Relaxed surfaces of Co4Ga3Sn (R-3m)

Miller indices refer to the conventional cell with roughly a = 4.2 Å, c = 20.7 Å. A slab's termination, or an adsorbate's site, needn't be the most stable one. Unless it was free, the lattice is the bulk crystal's, which may come from another functional.

A (11-20) slab (40 Co, 30 Ga and 10 Sn atoms), relaxed in r2SCAN:
80
Lattice="7.1342 0 0 -2.3781 13.7156 0 0 0 22.5178" pbc="T T F"
Sn 4.756 3.429 6.834
Sn 0 10.287 6.834
Ga 0 0 7.143
Ga 2.371 1.69 7.066
Co 0.019 2.531 7.136
Co 2.359 4.327 7.136
Ga 0.007 5.168 7.066
Ga 2.378 6.858 7.143
Ga 4.749 8.548 7.066
Co 2.397 9.388 7.136
Co 4.737 11.185 7.136
Ga 2.385 12.026 7.066
Co 4.754 0.762 7.206
Co 4.758 6.096 7.206
Co -0.002 7.62 7.206
Co 0.002 12.954 7.206
Ga 3.567 0 9.221
Ga 5.94 1.689 9.16
Co 3.582 2.507 9.196
Sn 1.189 3.429 9.205
Co 5.93 4.35 9.196
Ga 3.572 5.169 9.16
Ga -1.189 6.858 9.221
Ga 1.184 8.547 9.16
Co -1.174 9.365 9.196
Sn 3.567 10.287 9.205
Co 1.174 11.208 9.196
Ga -1.184 12.027 9.16
Co 1.18 0.802 9.265
Co 1.198 6.056 9.265
Co 3.558 7.66 9.265
Co 3.576 12.914 9.265
Ga 0 0 11.259
Co 4.756 0.819 11.259
Ga 2.402 1.654 11.259
Co -0.011 2.44 11.259
Sn 4.756 3.429 11.259
Co 2.389 4.418 11.259
Ga -0.024 5.204 11.259
Co 4.756 6.039 11.259
Ga 2.378 6.858 11.259
Co 0 7.677 11.259
Ga 4.78 8.512 11.259
Co 2.367 9.297 11.259
Sn 0 10.287 11.259
Co 4.767 11.276 11.259
Ga 2.354 12.062 11.259
Co 0 12.896 11.259
Ga 3.567 0 13.297
Co 1.18 0.802 13.252
Co 3.582 2.507 13.322
Sn 1.189 3.429 13.313
Co 5.93 4.35 13.322
Co 1.198 6.056 13.252
Ga -1.189 6.858 13.297
Co 3.558 7.66 13.252
Co -1.174 9.365 13.322
Sn 3.567 10.287 13.313
Co 1.174 11.208 13.322
Co 3.576 12.914 13.252
Ga 5.94 1.689 13.358
Ga 3.572 5.169 13.358
Ga 1.184 8.547 13.358
Ga -1.184 12.027 13.358
Co 4.754 0.762 15.312
Co 4.758 6.096 15.312
Co -0.002 7.62 15.312
Co 0.002 12.954 15.312
Ga 0 0 15.375
Co 0.019 2.531 15.382
Co 2.359 4.327 15.382
Ga 2.378 6.858 15.375
Co 2.397 9.388 15.382
Co 4.737 11.185 15.382
Ga 2.371 1.69 15.452
Ga 0.007 5.168 15.452
Ga 4.749 8.548 15.452
Ga 2.385 12.026 15.452
Sn 4.756 3.429 15.684
Sn 0 10.287 15.684

A (11-20) slab with H added as an adsorbate (40 Co, 30 Ga, 1 H and 10 Sn atoms), relaxed in r2SCAN with the first 48 atoms held:
81
Lattice="7.1342 0 0 -2.3781 13.7156 0 0 0 22.5178" pbc="T T F"
Sn 4.756 3.429 5.584
Sn 0 10.287 5.584
Ga 2.371 1.69 5.816
Ga 0.007 5.168 5.816
Ga 4.749 8.548 5.816
Ga 2.385 12.026 5.816
Ga 0 0 5.893
Co 0.019 2.531 5.886
Co 2.359 4.327 5.886
Ga 2.378 6.858 5.893
Co 2.397 9.388 5.886
Co 4.737 11.185 5.886
Co 4.754 0.762 5.956
Co 4.758 6.096 5.956
Co -0.002 7.62 5.956
Co 0.002 12.954 5.956
Ga 5.94 1.689 7.91
Co 3.582 2.507 7.946
Co 5.93 4.35 7.946
Ga 3.572 5.169 7.91
Ga 1.184 8.547 7.91
Co -1.174 9.365 7.946
Co 1.174 11.208 7.946
Ga -1.184 12.027 7.91
Ga 3.567 0 7.971
Co 1.18 0.802 8.015
Sn 1.189 3.429 7.955
Co 1.198 6.056 8.015
Ga -1.189 6.858 7.971
Co 3.558 7.66 8.015
Sn 3.567 10.287 7.955
Co 3.576 12.914 8.015
Ga 0 0 10.009
Co 4.756 0.819 10.009
Ga 2.402 1.654 10.009
Co -0.011 2.44 10.009
Sn 4.756 3.429 10.009
Co 2.389 4.418 10.009
Ga -0.024 5.204 10.009
Co 4.756 6.039 10.009
Ga 2.378 6.858 10.009
Co 0 7.677 10.009
Ga 4.78 8.512 10.009
Co 2.367 9.297 10.009
Sn 0 10.287 10.009
Co 4.767 11.276 10.009
Ga 2.354 12.062 10.009
Co 0 12.896 10.009
Ga 3.552 0.003 12.043
Co 1.175 0.802 12.003
Co 1.203 6.066 12.013
Ga -1.174 6.842 12.033
Co 3.576 7.664 12.014
Sn 3.572 10.288 12.04
Co 3.561 12.912 12.011
Ga 5.943 1.689 12.104
Co 3.586 2.509 12.077
Sn 1.188 3.43 12.063
Co 5.922 4.346 12.084
Ga 3.563 5.168 12.1
Ga 1.205 8.556 12.112
Co -1.168 9.365 12.108
Co 1.174 11.195 12.093
Ga -1.191 12.023 12.111
Co 4.765 6.049 14.046
Ga 7.11 0.005 14.143
Co 4.745 0.789 14.05
Co 0.028 2.512 14.127
Co 2.354 4.348 14.122
Co 0.039 7.614 14.065
Ga 4.8 8.452 14.146
Co 2.44 9.414 14.143
Co 4.696 11.193 14.139
Co -0.043 12.957 14.062
Ga 2.371 1.692 14.203
Ga 0.007 5.157 14.211
Ga 2.408 6.864 14.153
Ga 2.338 12.084 14.156
Sn 4.756 3.424 14.44
Sn -0.006 10.282 14.468
H 3.798 10.02 14.976

A (11-20) slab with H added as an adsorbate (40 Co, 30 Ga, 1 H and 10 Sn atoms, net moment 2.2 μB), relaxed in r2SCAN with the first 48 atoms held:
81
Lattice="7.1342 0 0 -2.3781 13.7156 0 0 0 22.5178" pbc="T T F"
Sn 4.756 3.429 5.584
Sn 0 10.287 5.584
Ga 2.371 1.69 5.816
Ga 0.007 5.168 5.816
Ga 4.749 8.548 5.816
Ga 2.385 12.026 5.816
Ga 0 0 5.893
Co 0.019 2.531 5.886
Co 2.359 4.327 5.886
Ga 2.378 6.858 5.893
Co 2.397 9.388 5.886
Co 4.737 11.185 5.886
Co 4.754 0.762 5.956
Co 4.758 6.096 5.956
Co -0.002 7.62 5.956
Co 0.002 12.954 5.956
Ga 5.94 1.689 7.91
Co 3.582 2.507 7.946
Co 5.93 4.35 7.946
Ga 3.572 5.169 7.91
Ga 1.184 8.547 7.91
Co -1.174 9.365 7.946
Co 1.174 11.208 7.946
Ga -1.184 12.027 7.91
Ga 3.567 0 7.971
Co 1.18 0.802 8.015
Sn 1.189 3.429 7.955
Co 1.198 6.056 8.015
Ga -1.189 6.858 7.971
Co 3.558 7.66 8.015
Sn 3.567 10.287 7.955
Co 3.576 12.914 8.015
Ga 0 0 10.009
Co 4.756 0.819 10.009
Ga 2.402 1.654 10.009
Co -0.011 2.44 10.009
Sn 4.756 3.429 10.009
Co 2.389 4.418 10.009
Ga -0.024 5.204 10.009
Co 4.756 6.039 10.009
Ga 2.378 6.858 10.009
Co 0 7.677 10.009
Ga 4.78 8.512 10.009
Co 2.367 9.297 10.009
Sn 0 10.287 10.009
Co 4.767 11.276 10.009
Ga 2.354 12.062 10.009
Co 0 12.896 10.009
Co 1.201 0.781 11.999
Co 1.21 6.051 12.03
Ga 5.943 6.854 11.993
Co 3.568 7.659 12.033
Sn 3.548 10.288 12.049
Co 3.573 12.901 12.005
Ga 1.2 13.701 12.043
Ga 5.957 1.67 12.109
Co 3.619 2.502 12.088
Sn 1.23 3.416 12.065
Co 5.948 4.327 12.095
Ga 3.606 5.187 12.108
Ga 1.156 8.528 12.118
Co -1.179 9.354 12.087
Co 1.16 11.173 12.095
Ga -1.18 12.007 12.115
Co 4.773 0.735 14.059
Co 0.062 2.462 14.116
Co 2.483 4.336 14.131
Co 4.95 6.083 14.086
Co -0.122 7.492 14.079
Co 2.335 9.346 14.121
Co 4.741 11.176 14.125
Co 0.024 12.933 14.066
Ga -2.361 13.682 14.13
Ga 2.413 1.674 14.199
Ga 0.125 5.028 14.221
Ga 2.412 6.826 14.16
Ga 4.675 8.627 14.155
Ga 2.383 11.99 14.22
Sn 4.835 3.403 14.504
Sn -0.033 10.244 14.484
H 5.707 7.177 15.146

A (11-20) slab with Cl added as an adsorbate (1 Cl, 40 Co, 30 Ga and 10 Sn atoms, net moment 0.4 μB), relaxed in r2SCAN with the first 48 atoms held:
81
Lattice="7.1342 0 0 -2.3781 13.7156 0 0 0 22.5178" pbc="T T F"
Sn 4.756 3.429 5.584
Sn 0 10.287 5.584
Ga 2.371 1.69 5.816
Ga 0.007 5.168 5.816
Ga 4.749 8.548 5.816
Ga 2.385 12.026 5.816
Ga 0 0 5.893
Co 0.019 2.531 5.886
Co 2.359 4.327 5.886
Ga 2.378 6.858 5.893
Co 2.397 9.388 5.886
Co 4.737 11.185 5.886
Co 4.754 0.762 5.956
Co 4.758 6.096 5.956
Co -0.002 7.62 5.956
Co 0.002 12.954 5.956
Ga 5.94 1.689 7.91
Co 3.582 2.507 7.946
Co 5.93 4.35 7.946
Ga 3.572 5.169 7.91
Ga 1.184 8.547 7.91
Co -1.174 9.365 7.946
Co 1.174 11.208 7.946
Ga -1.184 12.027 7.91
Ga 3.567 0 7.971
Co 1.18 0.802 8.015
Sn 1.189 3.429 7.955
Co 1.198 6.056 8.015
Ga -1.189 6.858 7.971
Co 3.558 7.66 8.015
Sn 3.567 10.287 7.955
Co 3.576 12.914 8.015
Ga 0 0 10.009
Co 4.756 0.819 10.009
Ga 2.402 1.654 10.009
Co -0.011 2.44 10.009
Sn 4.756 3.429 10.009
Co 2.389 4.418 10.009
Ga -0.024 5.204 10.009
Co 4.756 6.039 10.009
Ga 2.378 6.858 10.009
Co 0 7.677 10.009
Ga 4.78 8.512 10.009
Co 2.367 9.297 10.009
Sn 0 10.287 10.009
Co 4.767 11.276 10.009
Ga 2.354 12.062 10.009
Co 0 12.896 10.009
Co 1.221 0.795 12.036
Co 1.195 6.065 12.004
Ga 5.929 6.858 12.04
Co 3.552 7.668 12
Co 3.586 12.931 12.012
Ga 1.222 13.683 12.02
Ga 5.972 1.702 12.11
Co 3.587 2.488 12.136
Sn 1.208 3.432 12.071
Co 5.923 4.318 12.07
Ga 3.568 5.171 12.115
Ga 1.184 8.551 12.103
Co -1.177 9.366 12.074
Sn 3.562 10.292 12.056
Co 1.159 11.208 12.091
Ga -1.204 12.011 12.086
Co -0.017 7.659 14.049
Co 0.021 12.81 14.025
Co 4.819 0.755 14.062
Ga 2.478 1.459 14.129
Co 0.017 2.599 14.139
Ga -0.08 5.263 14.109
Co 4.706 6.113 14.062
Ga 2.356 6.913 14.147
Co 2.424 9.386 14.129
Co 4.736 11.198 14.117
Ga -2.338 13.707 14.133
Co 2.292 4.429 14.188
Ga 4.751 8.555 14.201
Ga 2.401 12.012 14.228
Sn 4.733 3.444 14.437
Sn 0.002 10.249 14.455
Cl 1.541 2.898 15.907

A (01-18) slab (40 Co, 30 Ga and 10 Sn atoms), relaxed in r2SCAN:
80
Lattice="4.1189 0 0 0 23.4531 0 0 0 22.8061" pbc="T T F"
Sn 2.059 2.746 6.99
Sn 2.059 14.472 6.99
Ga 2.059 11.412 7.084
Ga 2.059 23.139 7.084
Co 0 1.194 7.173
Ga 2.059 5.699 7.243
Ga 2.059 8.521 7.178
Co 0 9.931 7.24
Co 0 12.92 7.173
Ga 2.059 17.426 7.243
Ga 2.059 20.247 7.178
Co 0 21.658 7.24
Co 0 7.086 7.345
Co 0 18.813 7.345
Co 0 4.308 7.374
Co 0 16.035 7.374
Ga 0 2.752 9.301
Ga 0 8.53 9.266
Co 2.059 9.992 9.326
Sn 0 11.537 9.278
Ga 0 14.479 9.301
Ga 0 20.257 9.266
Co 2.059 21.718 9.326
Sn 0 23.264 9.278
Co 2.059 1.37 9.403
Co 2.059 4.192 9.354
Ga 0 5.653 9.354
Co 2.059 7.065 9.39
Co 2.059 13.096 9.403
Co 2.059 15.919 9.354
Ga 0 17.38 9.354
Co 2.059 18.791 9.39
Co 0 7.058 11.349
Co 0 18.785 11.349
Co 0 1.328 11.449
Ga 2.059 2.741 11.403
Co 0 4.154 11.357
Ga 2.059 5.593 11.375
Sn 2.059 8.604 11.403
Ga 2.059 11.615 11.431
Co 0 13.055 11.449
Ga 2.059 14.467 11.403
Co 0 15.88 11.357
Ga 2.059 17.32 11.375
Sn 2.059 20.331 11.403
Ga 2.059 23.342 11.431
Co 0 10.15 11.457
Co 0 21.877 11.457
Co 2.059 4.112 13.403
Co 2.059 10.144 13.416
Co 2.059 15.839 13.403
Co 2.059 21.87 13.416
Co 2.059 1.29 13.452
Ga 0 2.73 13.505
Sn 0 5.671 13.528
Co 2.059 7.217 13.48
Ga 0 8.678 13.54
Ga 0 11.555 13.452
Co 2.059 13.016 13.452
Ga 0 14.456 13.505
Sn 0 17.398 13.528
Co 2.059 18.943 13.48
Ga 0 20.405 13.54
Ga 0 23.282 13.452
Co 0 1.174 15.432
Co 0 12.9 15.432
Co 0 10.122 15.461
Co 0 21.849 15.461
Co 0 4.288 15.633
Co 0 7.277 15.567
Ga 2.059 8.688 15.628
Ga 2.059 11.509 15.563
Co 0 16.015 15.633
Co 0 19.004 15.567
Ga 2.059 20.414 15.628
Ga 2.059 23.236 15.563
Ga 2.059 5.796 15.722
Ga 2.059 17.523 15.722
Sn 2.059 2.736 15.816
Sn 2.059 14.463 15.816

A (0 2 -2 13) slab (40 Co, 30 Ga and 10 Sn atoms, net moment 0.8 μB), relaxed in r2SCAN with the first 30 atoms held:
80
Lattice="4.1189 0 0 2.0595 20.6651 0 0 0 25.9513" pbc="T T F"
Sn 4.119 17.5 10.931
Co 2.059 19.033 10.867
Co 2.059 15.967 10.995
Ga 4.119 14.534 11.171
Co 2.059 13.091 11.337
Ga 4.119 11.667 11.523
Co 2.059 10.242 11.709
Ga 4.119 8.8 11.875
Sn 4.119 5.833 12.115
Co 2.059 7.366 12.051
Co 2.059 4.301 12.179
Ga 4.119 2.867 12.355
Co 2.059 1.425 12.521
Ga 0 0 12.707
Co 4.119 19.24 12.893
Ga 2.059 17.798 13.059
Co 4.119 16.365 13.235
Sn 2.059 14.832 13.299
Co 4.119 13.299 13.363
Ga 2.059 11.866 13.539
Co 4.119 10.423 13.705
Ga 2.059 8.998 13.891
Co 4.119 7.574 14.076
Ga 2.059 6.131 14.243
Co 4.119 4.698 14.418
Co 4.119 1.632 14.547
Sn 2.059 3.165 14.483
Ga 2.059 0.199 14.723
Co 2.059 19.422 14.889
Ga 4.119 17.997 15.074
Sn 4.121 11.16 7.123
Ga 4.121 14.168 7.254
Co 2.062 12.703 7.392
Ga 4.121 8.144 7.549
Co 2.063 9.643 7.483
Co 2.062 6.721 7.843
Ga 4.121 5.311 7.9
Ga 4.127 2.494 8.25
Co 2.055 3.902 8.207
Sn 2.069 20.172 8.327
Co 2.081 1.117 8.521
Ga 2.062 17.155 8.649
Co 4.123 18.631 8.669
Co 4.12 15.778 9.033
Ga 2.06 14.377 9.125
Co 4.119 12.878 9.382
Ga 2.06 11.449 9.466
Sn 2.06 8.508 9.733
Co 4.119 10.083 9.676
Co 4.119 6.992 9.899
Ga 2.061 5.539 9.992
Co 4.121 4.089 10.221
Ga 2.058 2.669 10.354
Co 4.108 1.203 10.521
Ga 4.118 20.437 10.613
Co 2.06 16.575 15.2
Ga 4.119 15.117 15.422
Co 2.059 13.663 15.509
Co 2.059 10.583 15.73
Sn 4.118 12.149 15.686
Ga 4.121 9.223 15.975
Co 2.071 7.803 16.066
Ga 4.123 6.348 16.217
Co 2.062 4.933 16.38
Ga 4.122 3.471 16.462
Co 2.068 2.02 16.885
Co 4.141 19.517 16.854
Sn 4.131 0.4 17.12
Co 4.112 16.74 17.214
Ga 2.068 18.14 17.186
Ga 2.06 15.334 17.517
Co 4.121 13.926 17.574
Co 4.12 10.996 17.929
Ga 2.061 12.492 17.868
Co 4.091 7.885 18.05
Co 4.14 5.14 18.321
Ga 2.054 6.525 18.347
Sn 2.051 9.475 18.293
Co 4.113 2.557 18.627
Ga 2.057 3.862 18.766

A (01-15) slab (32 Co, 24 Ga and 8 Sn atoms, net moment 1.4 μB), relaxed in r2SCAN:
64
Lattice="4.1189 0 0 0 18.1521 0 0 0 25.0611" pbc="T T F"
Ga 2.059 4.435 7.355
Ga 2.059 1.658 7.773
Co 0 2.993 7.768
Ga 0 10.633 7.784
Co 2.059 11.893 7.814
Sn 0 7.842 8.101
Sn 2.059 16.978 8.124
Co 0 0.384 8.31
Co 2.059 9.416 8.367
Co 2.059 6.471 8.812
Co 0 15.561 8.789
Ga 2.059 14.05 8.991
Ga 0 5.026 9.083
Co 0 12.569 9.411
Co 2.059 3.473 9.61
Ga 0 2.081 9.978
Ga 2.059 11.146 10.059
Co 2.059 0.676 10.223
Co 0 9.726 10.241
Ga 2.059 8.382 10.542
Ga 0 17.446 10.471
Co 0 6.99 10.774
Co 2.059 16.051 10.773
Sn 0 14.521 11.107
Sn 2.059 5.484 11.171
Co 0 3.972 11.496
Co 2.059 13.046 11.529
Ga 2.059 2.501 11.888
Ga 0 11.608 11.855
Co 0 1.082 12.216
Co 2.059 10.178 12.284
Ga 0 8.819 12.547
Ga 2.059 17.869 12.514
Co 2.059 7.453 12.846
Co 0 16.51 12.777
Ga 0 6.034 13.173
Ga 2.059 15.08 13.206
Co 0 13.642 13.532
Co 2.059 4.564 13.565
Sn 0 3.052 13.89
Sn 2.059 12.167 13.954
Co 2.059 1.546 14.287
Co 0 10.637 14.288
Ga 0 0.153 14.519
Ga 2.059 9.242 14.59
Co 0 7.86 14.838
Co 2.059 16.961 14.82
Ga 0 15.542 15.002
Ga 2.059 6.455 15.083
Co 0 5.063 15.451
Co 2.059 14.119 15.65
Ga 2.059 3.51 15.978
Ga 0 12.638 16.07
Co 0 2.064 16.249
Co 2.059 11.127 16.272
Co 0 17.272 16.694
Co 2.059 8.152 16.751
Sn 0 9.71 16.937
Sn 2.059 0.694 16.96
Co 0 14.795 17.247
Co 2.059 5.543 17.293
Ga 0 6.878 17.288
Ga 2.059 16.054 17.277
Ga 0 4.1 17.706

A (01-15) slab (32 Co, 24 Ga and 8 Sn atoms), relaxed in r2SCAN with the first 24 atoms held:
64
Lattice="4.1189 0 0 0 18.1521 0 0 0 24.6911" pbc="T T F"
Ga 0 3.943 10.558
Ga 2.059 13.019 10.558
Co 2.059 2.544 10.919
Co 0 11.62 10.919
Sn 0 1.033 11.183
Sn 2.059 10.109 11.183
Co 0 8.598 11.446
Co 2.059 17.674 11.446
Ga 2.059 7.2 11.808
Ga 0 16.276 11.808
Co 0 5.791 12.161
Co 2.059 14.867 12.161
Ga 2.059 4.403 12.531
Ga 0 13.479 12.531
Co 0 3.014 12.901
Co 2.059 12.09 12.901
Ga 2.059 1.606 13.253
Ga 0 10.682 13.253
Co 0 0.208 13.615
Co 2.059 9.284 13.615
Sn 0 7.773 13.878
Sn 2.059 16.849 13.878
Co 2.059 6.261 14.142
Co 0 15.337 14.142
Ga 2.059 9.07 7.317
Ga 0 18.146 7.317
Co 0 7.632 7.703
Co 2.059 16.708 7.703
Ga 2.059 6.268 7.797
Ga 0 15.344 7.797
Sn 2.059 3.393 8.153
Sn 0 12.469 8.153
Co 0 4.949 8.336
Co 2.059 14.025 8.336
Co 0 2.016 8.837
Co 2.059 11.092 8.837
Ga 2.059 0.58 9.061
Ga 0 9.656 9.061
Co 2.059 8.138 9.561
Co 0 17.214 9.561
Ga 0 6.726 9.917
Ga 2.059 15.802 9.917
Co 2.059 5.296 10.214
Co 0 14.372 10.214
Ga 0 4.888 14.537
Ga 2.059 13.964 14.537
Co 2.059 3.497 14.83
Co 0 12.573 14.83
Ga 0 2.077 15.088
Ga 2.059 11.153 15.088
Co 2.059 0.625 15.65
Co 0 9.701 15.65
Ga 2.059 8.239 16.047
Ga 0 17.315 16.047
Co 0 6.774 16.208
Co 2.059 15.85 16.208
Co 0 3.804 16.734
Co 2.059 12.88 16.734
Sn 2.059 5.369 16.855
Sn 0 14.445 16.855
Co 0 1.284 17.303
Ga 2.059 2.555 17.3
Co 2.059 10.36 17.303
Ga 0 11.631 17.3

A (0001) slab (16 Co, 12 Ga and 4 Sn atoms, net moment 1.3 μB), relaxed in r2SCAN with the first 12 atoms held:
32
Lattice="4.1189 0 0 0 7.1342 0 0 0 27.9956" pbc="T T F"
Co 0 2.378 12.059
Co 2.059 5.945 12.059
Sn 0 0 13.029
Sn 2.059 3.567 13.029
Co 2.059 1.189 13.998
Co 0 4.756 13.998
Ga 0 2.378 14.818
Ga 2.059 5.945 14.818
Co 0 0 15.651
Co 2.059 3.567 15.651
Ga 2.059 1.189 16.457
Ga 0 4.756 16.457
Co 0 2.276 7.401
Ga 2.059 3.679 7.835
Ga 0 6.964 7.854
Co 2.059 1.266 8.681
Co 0 4.686 8.749
Ga 2.059 5.928 9.437
Ga 0 2.397 9.719
Co 2.059 3.589 10.442
Co 0 7.111 10.368
Ga 2.059 1.165 11.176
Ga 0 4.778 11.187
Co 0 2.41 17.317
Co 2.059 5.927 17.274
Ga 0 0.027 18.012
Ga 2.059 3.571 18.123
Co 2.059 1.161 18.926
Co 0 4.825 18.904
Sn 0 2.571 20.029
Sn 2.059 5.835 20.063
Co 0 0.141 20.323

A (0001) slab (8 Co, 6 Ga and 2 Sn atoms, net moment 0.9 μB), relaxed in r2SCAN with the first 6 atoms held:
16
Lattice="4.1189 0 0 -2.0595 3.5671 0 0 0 27.0263" pbc="T T F"
Ga 2.059 1.189 11.239
Co 0 2.378 12.059
Sn 0 0 13.029
Co 2.059 1.189 13.998
Ga 0 2.378 14.818
Co 0 0 15.651
Co 0 2.378 7.369
Ga 0 0 7.803
Co 2.059 1.189 8.649
Ga 0 2.378 9.694
Co 0 0 10.374
Ga 2.059 1.189 16.446
Co 0 2.378 17.271
Ga 0 0 18.152
Co 2.059 1.189 18.817
Sn 0 2.378 20.006

A (02-27) slab (32 Co, 24 Ga and 8 Sn atoms, net moment 0.6 μB), relaxed in r2SCAN with the first 25 atoms held:
64
Lattice="4.1189 0 0 2.0595 16.0435 0 0 0 27.1628" pbc="T T F"
Sn 2.059 14.346 11.294
Co 4.119 3.157 11.459
Ga 4.119 8.162 11.714
Co 4.119 12.9 11.808
Ga 2.059 1.851 12.057
Co 2.059 6.844 12.305
Ga 2.059 11.583 12.399
Co 4.119 0.544 12.655
Sn 4.119 5.399 12.819
Co 4.119 10.254 12.983
Ga 4.119 15.259 13.239
Co 2.059 3.953 13.333
Ga 2.059 8.947 13.581
Co 2.059 13.941 13.83
Ga 4.119 2.635 13.924
Co 4.119 7.64 14.179
Sn 4.119 12.495 14.344
Co 2.059 1.307 14.508
Ga 2.059 6.312 14.764
Co 2.059 11.05 14.857
Ga 0 0 15.106
Co 4.119 4.994 15.355
Ga 4.119 9.732 15.449
Co 4.119 14.737 15.704
Sn 2.059 3.548 15.869
Ga 2.06 2.875 7.298
Ga 2.059 12.725 7.623
Co 4.119 1.6 7.81
Sn 2.06 0.032 7.876
Co 4.123 11.357 8.225
Co 2.058 4.924 8.637
Ga 2.057 10.039 8.571
Co 2.06 14.877 8.81
Ga 4.118 3.691 8.993
Co 4.112 8.863 9.329
Ga 4.119 13.527 9.305
Sn 2.056 7.307 9.487
Co 2.059 2.362 9.7
Co 2.06 12.14 10.009
Ga 4.119 1.045 10.156
Co 4.117 5.826 10.212
Ga 4.12 10.848 10.597
Co 4.119 15.788 10.688
Ga 2.059 4.52 10.964
Co 2.063 9.456 11.134
Co 2.059 8.43 16.015
Ga 2.059 13.357 16.188
Co 4.119 2.091 16.428
Ga 4.119 7.058 16.491
Co 4.119 12.034 16.949
Ga 2.06 0.808 17.016
Co 2.06 5.726 17.302
Co 2.06 15.517 17.459
Sn 2.059 10.546 17.704
Co 4.119 9.001 17.823
Ga 4.119 4.378 17.906
Ga 4.119 14.175 18.16
Co 2.06 3.013 18.334
Co 2.06 12.934 18.505
Ga 2.059 7.873 18.623
Co 4.119 6.635 18.813
Sn 4.119 1.752 19.221
Co 2.06 0.201 19.376
Ga 2.06 14.959 19.862

A (10-17) slab (40 Co, 30 Ga and 10 Sn atoms, net moment 1 μB), relaxed in r2SCAN:
80
Lattice="4.1189 0 0 0 21.569 0 0 0 26.6402" pbc="T T F"
Ga 2.059 1.973 7.413
Ga 0 12.841 7.355
Ga 2.059 10.873 7.907
Co 2.059 4.237 8.162
Co 0 15.004 8.213
Sn 2.059 6.833 8.527
Co 0 2.446 8.608
Co 2.059 13.233 8.644
Sn 0 17.605 8.637
Co 2.059 0.35 9.148
Co 0 11.257 9.115
Ga 0 4.723 9.357
Ga 2.059 15.546 9.383
Co 2.059 9.148 9.561
Co 0 20.035 9.577
Ga 2.059 2.739 10.063
Ga 0 13.526 10.096
Co 0 6.982 10.255
Co 2.059 17.776 10.348
Ga 0 0.785 10.394
Ga 2.059 11.581 10.505
Co 2.059 5.141 10.782
Co 0 15.93 10.82
Sn 0 9.45 10.92
Sn 2.059 20.228 11.028
Co 0 3.158 11.343
Co 2.059 13.98 11.376
Ga 2.059 7.461 11.592
Ga 0 18.236 11.678
Co 2.059 1.118 11.888
Co 0 11.881 11.884
Ga 0 5.499 12.172
Ga 2.059 16.282 12.251
Co 2.059 9.817 12.476
Co 0 20.58 12.578
Ga 2.059 3.565 12.707
Ga 0 14.359 12.764
Co 0 7.844 13.02
Co 2.059 18.617 13.11
Sn 0 1.49 13.32
Sn 2.059 12.275 13.32
Co 2.059 5.932 13.53
Co 0 16.705 13.62
Ga 0 10.19 13.876
Ga 2.059 20.984 13.933
Co 0 3.969 14.062
Co 2.059 14.732 14.164
Ga 2.059 8.268 14.389
Ga 0 19.051 14.468
Co 2.059 1.862 14.752
Co 0 12.668 14.757
Ga 0 6.314 14.963
Ga 2.059 17.088 15.048
Co 2.059 10.57 15.264
Co 0 21.392 15.297
Sn 2.059 4.321 15.612
Sn 0 15.099 15.72
Co 0 8.619 15.82
Co 2.059 19.409 15.858
Ga 2.059 12.968 16.135
Ga 0 2.195 16.246
Co 2.059 6.773 16.292
Co 0 17.568 16.385
Ga 0 11.024 16.545
Ga 2.059 0.242 16.577
Co 0 4.515 17.064
Co 2.059 15.401 17.08
Ga 2.059 9.003 17.257
Ga 0 19.826 17.283
Co 2.059 2.63 17.493
Co 0 13.292 17.525
Co 0 0.535 18.032
Sn 0 6.945 18.003
Co 2.059 11.317 17.996
Sn 2.059 17.717 18.113
Co 0 9.545 18.428
Co 2.059 20.312 18.478
Ga 2.059 13.676 18.734
Ga 2.059 1.007 19.227
Ga 0 11.708 19.285

A (01-12) slab (32 Co, 24 Ga and 8 Sn atoms), relaxed in r2SCAN with the first 22 atoms held:
64
Lattice="4.1189 0 0 0 14.5169 0 0 0 27.7076" pbc="T T F"
Ga 0 4.93 11.361
Ga 0 12.189 11.361
Co 2.059 3.766 12.215
Co 0 7.242 12.162
Co 2.059 11.024 12.215
Co 0 14.5 12.162
Sn 0 2.461 13.021
Ga 2.059 6.09 13.021
Sn 0 9.719 13.021
Ga 2.059 13.348 13.021
Co 2.059 1.155 13.827
Co 2.059 8.414 13.827
Co 0 4.938 13.88
Co 0 12.196 13.88
Ga 2.059 3.761 14.731
Ga 0 7.249 14.682
Ga 2.059 11.02 14.731
Ga 0 14.508 14.682
Co 2.059 6.073 15.532
Co 2.059 13.331 15.532
Co 0 2.597 15.586
Co 0 9.856 15.586
Co 0 0.192 7.504
Co 0 7.451 7.504
Ga 0 2.616 7.825
Ga 0 9.874 7.825
Ga 2.059 6.098 7.866
Ga 2.059 13.356 7.866
Co 2.059 1.167 8.776
Co 0 5.055 8.79
Co 2.059 8.426 8.776
Co 0 12.314 8.79
Sn 2.059 3.708 9.485
Sn 2.059 10.966 9.485
Ga 0 0.037 9.818
Ga 0 7.295 9.818
Co 0 2.43 10.443
Co 0 9.688 10.443
Co 2.059 6.109 10.548
Co 2.059 13.367 10.548
Ga 2.059 1.212 11.297
Ga 2.059 8.47 11.297
Sn 2.059 1.299 16.394
Ga 0 4.907 16.427
Sn 2.059 8.557 16.394
Ga 0 12.165 16.427
Co 0 0.005 17.248
Co 0 7.263 17.248
Co 2.059 3.736 17.27
Co 2.059 10.994 17.27
Ga 2.059 6.091 17.934
Ga 2.059 13.349 17.934
Ga 0 2.508 18.216
Ga 0 9.767 18.216
Co 2.059 1.207 18.959
Co 0 4.924 18.97
Co 2.059 8.465 18.959
Co 0 12.182 18.97
Ga 2.059 3.446 19.8
Ga 2.059 10.704 19.8
Sn 0 0.161 20.077
Sn 0 7.42 20.077
Co 2.059 5.779 20.237
Co 2.059 13.037 20.237
